Relaxed structures: Fm-3m NaBr(100) on P21/c NdSe2(100)

2 cells of NaBr(100) on 1 of NdSe2(100), with [011] along [010]; the film is strained by +0.9% and +0.5% in the plane and +0.0% along its normal. The learned potential PET-MAD placed the film on the substrate, for up to three pairs of terminations. DFT then relaxed up to 6 Å on each side of the interface, with the rest of the substrate held and the rest of the film rigid, and the same atoms of each slab alone.

The interface (14 Br, 14 Na, 12 Nd and 24 Se atoms), relaxed in r2SCAN+rVV10:
64
Lattice="4.1841 0 0 0 8.4023 0 0 0 57.6" pbc="T T F"
Se 1.005 3.106 6.875
Se 1.088 7.308 6.878
Nd 3.012 1.033 7.75
Nd 3.265 5.233 7.753
Se 0.762 0.947 10.089
Se 2.856 3.174 10.121
Se 1.33 5.15 10.089
Se 3.421 7.375 10.12
Nd 0.924 3.096 12.487
Nd 1.168 7.298 12.487
Se 3.11 1.014 13.28
Se 3.167 5.215 13.28
Se 1.018 3.115 15.519
Se 1.075 7.316 15.519
Nd 3.016 1.033 16.311
Nd 3.26 5.234 16.311
Se 0.757 0.962 18.624
Se 1.335 5.163 18.624
Se 2.849 3.186 18.661
Se 3.427 7.387 18.661
Nd 0.924 3.114 20.974
Nd 1.168 7.315 20.974
Se 3.11 1.032 21.766
Se 3.167 5.233 21.766
Se 1.018 3.133 24.005
Se 1.075 7.334 24.005
Nd 3.016 1.051 24.798
Nd 3.26 5.252 24.798
Se 0.765 0.977 27.11
Se 2.826 3.202 27.15
Se 1.325 5.178 27.109
Se 3.447 7.403 27.15
Nd 0.926 3.122 29.466
Nd 1.161 7.323 29.467
Se 3.099 1.048 30.227
Se 3.172 5.249 30.227
Br 1.036 3.143 32.873
Br 1.048 7.344 32.872
Na 3.132 1.042 33.041
Na 3.136 5.243 33.041
Br 3.132 1.037 35.922
Na 1.039 3.138 35.884
Br 3.131 5.239 35.922
Na 1.04 7.339 35.884
Na 3.132 1.036 38.853
Br 1.04 3.137 38.853
Na 3.132 5.237 38.853
Br 1.04 7.338 38.853
Br 3.132 1.036 41.797
Na 1.04 3.137 41.797
Br 3.132 5.237 41.797
Na 1.04 7.338 41.797
Na 3.132 1.036 44.741
Br 1.04 3.137 44.741
Na 3.132 5.237 44.741
Br 1.04 7.338 44.741
Br 3.131 1.033 47.669
Na 1.049 3.139 47.706
Br 3.131 5.234 47.669
Na 1.049 7.34 47.706
Na 3.135 1.033 50.563
Na 3.135 5.234 50.563
Br 1.041 3.131 50.689
Br 1.041 7.333 50.689

The strained slab of Fm-3m NaBr(100) alone (14 Br and 14 Na atoms), relaxed in r2SCAN+rVV10:
28
Lattice="4.1841 0 0 0 8.4023 0 0 0 32" pbc="T T F"
Br 1.046 3.126 7.116
Br 1.049 7.325 7.113
Na 3.144 1.02 7.238
Na 3.146 5.227 7.235
Br 3.13 1.025 10.127
Na 1.034 3.126 10.086
Br 3.133 5.228 10.127
Na 1.035 7.324 10.091
Na 3.132 1.027 13.05
Br 1.04 3.128 13.05
Na 3.132 5.228 13.05
Br 1.04 7.329 13.05
Br 3.132 1.027 15.995
Na 1.04 3.128 15.995
Br 3.132 5.228 15.995
Na 1.04 7.329 15.995
Na 3.132 1.027 18.939
Br 1.04 3.128 18.939
Na 3.132 5.228 18.939
Br 1.04 7.329 18.939
Br 3.132 1.024 21.867
Na 1.049 3.131 21.904
Br 3.132 5.225 21.867
Na 1.049 7.332 21.904
Na 3.135 1.024 24.761
Na 3.135 5.225 24.761
Br 1.041 3.122 24.887
Br 1.041 7.324 24.887
